Relaxed structures: Zn0.3125Cd0.6875Se/Cd0.4375Mg0.5625S0.5Se0.5 on InP(001)

Each layer is strained to the substrate's lattice, and an alloy is one quasirandom cell.

A superlattice of the two layers (Cd26Mg13S12Se36Zn9), relaxed in r2SCAN:
96
Lattice="8.3226 0 0 0 8.3226 0 0 0 35.8025" pbc="T T T"
Zn 8.295 0.028 0.728
Zn 8.289 4.132 0.715
Cd 4.212 4.19 0.675
Zn 4.187 8.294 0.675
Se 2.094 0 1.996
Se 6.229 0.084 2.123
Se 1.989 4.163 2.077
Se 6.346 4.07 2.224
Cd 2.087 2.056 3.642
Zn 6.259 2.051 3.636
Cd 2.063 6.269 3.641
Cd 6.257 6.269 3.705
Se 4.276 2.079 5.115
Se 8.225 2.061 5.122
Se 0.029 6.232 5.298
Se 4.13 6.235 5.27
Cd 0.017 0.046 6.815
Cd 4.134 0.049 6.814
Cd 0.02 4.086 6.827
Cd 4.139 4.103 6.827
Se 6.245 0.004 8.379
Se 6.243 4.155 8.409
Se 2.065 0.113 8.476
Se 2.078 4.031 8.507
Zn 2.055 2.053 9.988
Cd 6.275 2.065 10.001
Cd 2.051 6.249 9.981
Cd 6.277 6.256 9.984
Se 4.055 1.967 11.42
Se 0.111 2.081 11.526
Se 4.174 6.347 11.553
Se 8.314 6.236 11.656
Zn 0.007 0.036 12.943
Zn 4.171 0.039 12.938
Cd 4.168 4.112 12.943
Zn 0.013 4.122 12.954
Se 2.089 0.009 14.27
Se 6.249 0.128 14.323
Se 6.356 4.033 14.419
Se 1.98 4.161 14.391
Cd 6.255 6.268 15.839
Cd 2.071 2.042 15.94
Zn 6.268 2.056 15.887
Cd 2.069 6.291 15.926
Se 4.289 2.063 17.378
Se 8.206 2.103 17.414
Se 8.299 6.215 17.51
Se 4.185 6.26 17.488
Mg 4.197 0.028 18.949
Mg 4.141 4.135 18.891
Cd 8.28 0.02 19.041
Mg 0.024 4.139 18.974
S 2.168 0.012 20.331
S 2.11 4.149 20.277
S 6.14 0.048 20.443
Se 6.212 4.114 20.404
Cd 2.129 2.094 21.808
Cd 2.161 6.231 21.785
Mg 6.197 2.018 21.869
Cd 6.156 6.289 21.916
Se 8.29 2.055 23.318
Se 4.198 2.064 23.446
Se 0.036 6.269 23.362
S 4.114 6.265 23.451
Mg 4.166 4.235 24.809
Cd 8.297 4.146 24.926
Mg 4.096 8.258 24.891
Cd 0.04 0.02 25.003
S 2.169 0.04 26.405
Se 2.167 4.121 26.384
Se 6.136 4.191 26.438
Se 6.147 8.304 26.453
Mg 2.184 2.018 27.842
Mg 6.135 2.093 27.902
Cd 2.122 6.288 27.895
Mg 6.213 6.241 27.967
Se 0.021 2.147 29.212
S 4.135 2.071 29.336
S 8.288 6.2 29.273
S 4.207 6.262 29.39
Mg 4.161 0.015 30.72
Mg 0.068 4.23 30.714
Mg 4.096 4.16 30.673
Cd 8.31 8.298 30.716
S 6.182 0.049 32.117
Se 6.233 4.13 32.104
S 2.093 4.208 32.092
S 2.129 8.3 32.092
Mg 6.261 2.017 33.546
Cd 2.057 2.084 33.53
Cd 2.115 6.267 33.639
Cd 6.196 6.305 33.61
Se 4.212 1.97 35.044
Se 8.271 2.075 35.129
S 4.173 6.366 35.144
Se 8.297 6.248 35.21
